Relaxed structures from a DFT study of cyclo[C(CH3)(SiI2)CHCHCHCH] adsorbed on Si-terminated PtSi(011) (axes b < a < c)

They can include metastable forms and reference structures, such as a clean host or a free molecule. Learned potentials proposed many of the starting structures, and made any amorphous part.

A slab (C6H7I2Pt48Si49), relaxed in rev-vdW-DF2 with the first 48 atoms held:
112
Lattice="13.2958 0 0 -5.9615 11.8844 0 0 0 25" pbc="T T F"
Si 6.135 1.099 6
Si 12.101 1.52 6
Si 1.321 4.07 6
Si 7.286 4.491 6
Si -3.494 7.041 6
Si 2.472 7.462 6
Si 4.988 10.012 6
Si -2.342 10.433 6
Pt 3.877 0.831 6.859
Pt 8.06 2.352 6.859
Pt -0.938 3.802 6.859
Pt 3.245 5.323 6.859
Pt 7.544 6.773 6.859
Pt -1.569 8.294 6.859
Pt 2.729 9.744 6.859
Pt 6.912 11.265 6.859
Pt 10.164 0.376 7.21
Pt 1.167 1.826 7.21
Pt 5.35 3.347 7.21
Pt 9.648 4.797 7.21
Pt 0.535 6.318 7.21
Pt 4.834 7.768 7.21
Pt -4.279 9.289 7.21
Pt 0.019 10.739 7.21
Si 7.906 0.108 8.069
Si 10.422 2.658 8.069
Si 3.091 3.079 8.069
Si 5.607 5.629 8.069
Si -1.723 6.051 8.069
Si 0.793 8.601 8.069
Si 6.758 9.022 8.069
Si -4.021 11.572 8.069
Si 4.608 0.151 9.099
Si 7.124 2.701 9.099
Si -0.206 3.122 9.099
Si 2.31 5.672 9.099
Si 8.275 6.093 9.099
Si -2.505 8.643 9.099
Si 3.461 9.065 9.099
Si 5.977 11.615 9.099
Pt 0.567 0.984 9.958
Pt 4.866 2.433 9.958
Pt 9.049 3.955 9.958
Pt 0.051 5.405 9.958
Pt 4.234 6.926 9.958
Pt 8.533 8.376 9.958
Pt -0.58 9.897 9.958
Pt 3.719 11.347 9.958
Pt 6.364 4.951 10.247
Pt 1.546 7.911 10.248
Pt 6.949 0.468 10.259
Pt 11.177 1.962 10.256
Pt 2.134 3.421 10.257
Pt -2.681 6.413 10.274
Pt 5.804 9.382 10.289
Pt -3.265 10.88 10.268
Si 2.862 1.284 11.135
Si 8.951 1.629 11.113
Si -1.976 4.262 11.095
Si 4.09 4.643 11.115
Si 6.511 7.246 11.132
Si -0.705 7.611 11.095
Si 1.701 10.216 11.118
Si 7.805 10.545 11.136
Si 0.752 4.558 12.235
Si -0.398 1.18 12.291
Si 5.544 1.632 12.302
Si 8.064 4.184 12.274
Si 3.263 7.178 12.282
Si 9.214 7.596 12.283
Si -1.575 10.157 12.29
Si 4.414 10.512 12.312
Pt 5.694 3.962 12.924
Pt 0.887 6.9 12.938
Pt 10.565 0.955 13.025
Pt 1.573 2.406 13.073
Pt 10.041 5.385 13.065
Pt 5.223 8.309 13.147
Pt -3.876 9.906 13.057
Pt 0.405 11.343 13.067
Pt 7.851 1.888 13.186
Pt -1.222 3.357 13.156
Pt 7.291 6.362 13.193
Pt -1.788 7.857 13.206
Pt 2.42 9.329 13.188
Pt 6.705 10.781 13.226
Pt 3.604 0.463 13.267
Pt 3.007 4.955 13.358
Si -0.984 5.67 13.994
Si 1.308 0.153 14.191
Si 3.851 2.796 14.168
Si 9.796 3.106 14.16
Si 7.532 8.638 14.192
Si 0.131 9.096 14.175
Si 2.702 11.632 14.17
Si 5.118 5.996 14.269
Si 2.493 5.381 15.628
H 6.355 2.173 16.116
C 4.258 3.084 16.069
C 5.756 3.085 16.158
C 6.253 4.338 16.19
H 7.315 4.591 16.168
C 5.17 5.369 16.171
I 2.586 7.747 16.549
C 3.906 4.53 16.588
I 0.185 4.673 16.556
H 3.762 2.302 16.666
H 5.337 6.233 16.83
C 3.753 4.498 18.113
H 2.903 3.862 18.406
H 3.58 5.507 18.514
H 4.664 4.091 18.579

A slab (C6H7I2Pt48Si49), relaxed in rev-vdW-DF2 with the first 48 atoms held:
112
Lattice="13.2958 0 0 -5.9615 11.8844 0 0 0 25" pbc="T T F"
Si 6.135 1.099 6
Si 12.101 1.52 6
Si 1.321 4.07 6
Si 7.286 4.491 6
Si -3.494 7.041 6
Si 2.472 7.462 6
Si 4.988 10.012 6
Si -2.342 10.433 6
Pt 3.877 0.831 6.859
Pt 8.06 2.352 6.859
Pt -0.938 3.802 6.859
Pt 3.245 5.323 6.859
Pt 7.544 6.773 6.859
Pt -1.569 8.294 6.859
Pt 2.729 9.744 6.859
Pt 6.912 11.265 6.859
Pt 10.164 0.376 7.21
Pt 1.167 1.826 7.21
Pt 5.35 3.347 7.21
Pt 9.648 4.797 7.21
Pt 0.535 6.318 7.21
Pt 4.834 7.768 7.21
Pt -4.279 9.289 7.21
Pt 0.019 10.739 7.21
Si 7.906 0.108 8.069
Si 10.422 2.658 8.069
Si 3.091 3.079 8.069
Si 5.607 5.629 8.069
Si -1.723 6.051 8.069
Si 0.793 8.601 8.069
Si 6.758 9.022 8.069
Si -4.021 11.572 8.069
Si 4.608 0.151 9.099
Si 7.124 2.701 9.099
Si -0.206 3.122 9.099
Si 2.31 5.672 9.099
Si 8.275 6.093 9.099
Si -2.505 8.643 9.099
Si 3.461 9.065 9.099
Si 5.977 11.615 9.099
Pt 0.567 0.984 9.958
Pt 4.866 2.433 9.958
Pt 9.049 3.955 9.958
Pt 0.051 5.405 9.958
Pt 4.234 6.926 9.958
Pt 8.533 8.376 9.958
Pt -0.58 9.897 9.958
Pt 3.719 11.347 9.958
Pt 11.206 1.972 10.227
Pt 2.132 3.445 10.241
Pt 6.935 0.455 10.256
Pt 6.356 4.945 10.26
Pt -2.676 6.388 10.305
Pt 1.548 7.913 10.278
Pt 5.797 9.377 10.261
Pt -3.272 10.888 10.27
Si 8.924 1.674 10.977
Si 2.852 1.302 11.109
Si 4.117 4.62 11.113
Si 6.504 7.242 11.134
Si -0.7 7.602 11.108
Si 7.792 10.537 11.125
Si -1.947 4.244 11.196
Si 1.688 10.206 11.157
Si -0.443 1.201 12.26
Si 5.458 1.639 12.27
Si 8.02 4.211 12.282
Si 0.704 4.616 12.289
Si 3.211 7.191 12.301
Si 9.197 7.542 12.294
Si -1.565 10.134 12.29
Si 4.371 10.511 12.315
Pt 10.51 0.97 12.82
Pt 7.759 1.909 13.009
Pt 1.517 2.425 12.954
Pt 5.687 3.959 13.025
Pt -3.897 9.871 13.026
Pt 0.889 6.934 13.051
Pt 5.194 8.36 13.076
Pt 0.384 11.333 13.106
Pt 3.564 0.422 13.21
Pt 2.998 4.874 13.195
Pt 9.98 5.317 13.155
Pt 7.231 6.372 13.222
Pt -1.816 7.857 13.204
Pt 6.676 10.794 13.206
Pt 2.422 9.392 13.297
Pt -1.238 3.381 13.469
Si 1.296 0.14 14.1
Si 9.708 2.909 14.134
Si -1.024 5.757 14.081
Si 2.675 11.812 14.111
Si 3.782 2.724 14.181
Si 4.938 6.095 14.176
Si 7.493 8.656 14.19
Si 0.12 9.107 14.214
Si -0.985 2.953 15.793
C 9.06 0.616 15.894
C 9.513 2.14 15.933
H 8.733 2.736 16.435
H 8.114 0.478 16.454
C 4.226 11.778 16.546
H 4.24 10.69 16.644
I -0.757 5.519 16.72
C 10.825 2.169 16.797
I 1.115 2.111 16.928
C 11.154 0.707 16.988
H 12.056 0.38 17.504
H 10.265 3.891 18.039
C 10.606 2.852 18.158
H 9.839 2.296 18.721
H 11.528 2.856 18.76

A slab (C6H7I2Pt48Si49), relaxed in rev-vdW-DF2 with the first 48 atoms held:
112
Lattice="13.2958 0 0 -5.9615 11.8844 0 0 0 25" pbc="T T F"
Si 6.135 1.099 6
Si 12.101 1.52 6
Si 1.321 4.07 6
Si 7.286 4.491 6
Si -3.494 7.041 6
Si 2.472 7.462 6
Si 4.988 10.012 6
Si -2.342 10.433 6
Pt 3.877 0.831 6.859
Pt 8.06 2.352 6.859
Pt -0.938 3.802 6.859
Pt 3.245 5.323 6.859
Pt 7.544 6.773 6.859
Pt -1.569 8.294 6.859
Pt 2.729 9.744 6.859
Pt 6.912 11.265 6.859
Pt 10.164 0.376 7.21
Pt 1.167 1.826 7.21
Pt 5.35 3.347 7.21
Pt 9.648 4.797 7.21
Pt 0.535 6.318 7.21
Pt 4.834 7.768 7.21
Pt -4.279 9.289 7.21
Pt 0.019 10.739 7.21
Si 7.906 0.108 8.069
Si 10.422 2.658 8.069
Si 3.091 3.079 8.069
Si 5.607 5.629 8.069
Si -1.723 6.051 8.069
Si 0.793 8.601 8.069
Si 6.758 9.022 8.069
Si -4.021 11.572 8.069
Si 4.608 0.151 9.099
Si 7.124 2.701 9.099
Si -0.206 3.122 9.099
Si 2.31 5.672 9.099
Si 8.275 6.093 9.099
Si -2.505 8.643 9.099
Si 3.461 9.065 9.099
Si 5.977 11.615 9.099
Pt 0.567 0.984 9.958
Pt 4.866 2.433 9.958
Pt 9.049 3.955 9.958
Pt 0.051 5.405 9.958
Pt 4.234 6.926 9.958
Pt 8.533 8.376 9.958
Pt -0.58 9.897 9.958
Pt 3.719 11.347 9.958
Pt 6.932 0.448 10.232
Pt 6.355 4.946 10.245
Pt 5.798 9.379 10.245
Pt 2.135 3.445 10.252
Pt -2.676 6.406 10.283
Pt 1.55 7.916 10.266
Pt -3.263 10.886 10.271
Pt 11.171 1.943 10.375
Si 8.901 1.661 11.018
Si 2.85 1.306 11.116
Si -1.96 4.272 11.141
Si 4.115 4.625 11.109
Si 6.517 7.244 11.117
Si -0.682 7.588 11.128
Si 1.716 10.203 11.131
Si 7.8 10.545 11.085
Si -0.418 1.253 12.251
Si 5.512 1.658 12.264
Si 8.046 4.228 12.271
Si 0.729 4.673 12.287
Si 3.24 7.201 12.302
Si 9.212 7.583 12.287
Si -1.573 10.132 12.297
Si 4.403 10.575 12.303
Pt 1.542 2.466 13.009
Pt 5.71 3.983 12.99
Pt 5.231 8.381 13.029
Pt -3.891 9.901 13.037
Pt 0.406 11.344 13.013
Pt 7.856 1.911 13.083
Pt 10.022 5.38 13.111
Pt 0.929 6.976 13.053
Pt 3.593 0.439 13.202
Pt -1.186 3.453 13.239
Pt 3.012 4.898 13.197
Pt 7.252 6.377 13.207
Pt -1.8 7.838 13.21
Pt 6.731 10.825 13.165
Pt 10.627 0.97 13.335
Pt 2.455 9.399 13.27
Si 1.336 0.198 14.094
Si 9.774 3.151 14.124
Si 3.813 2.748 14.159
Si -0.966 5.739 14.204
Si 4.964 6.119 14.164
Si 7.523 8.648 14.166
Si 0.144 9.106 14.175
Si 2.59 11.697 14.204
Si 11.128 0.738 15.649
H 6.213 1.175 15.831
H 7.055 3.634 15.755
C 7.259 1.475 15.91
C 7.699 2.76 15.871
C 9.196 2.847 15.965
C 8.389 0.499 16.055
C 9.573 1.422 16.51
I -0.191 1.954 16.644
H 9.563 3.65 16.622
I 5.365 10.308 16.642
H 2.242 11.561 16.762
C 9.639 1.474 18.041
H 8.676 1.825 18.447
H 10.428 2.161 18.378
H 9.848 0.48 18.462
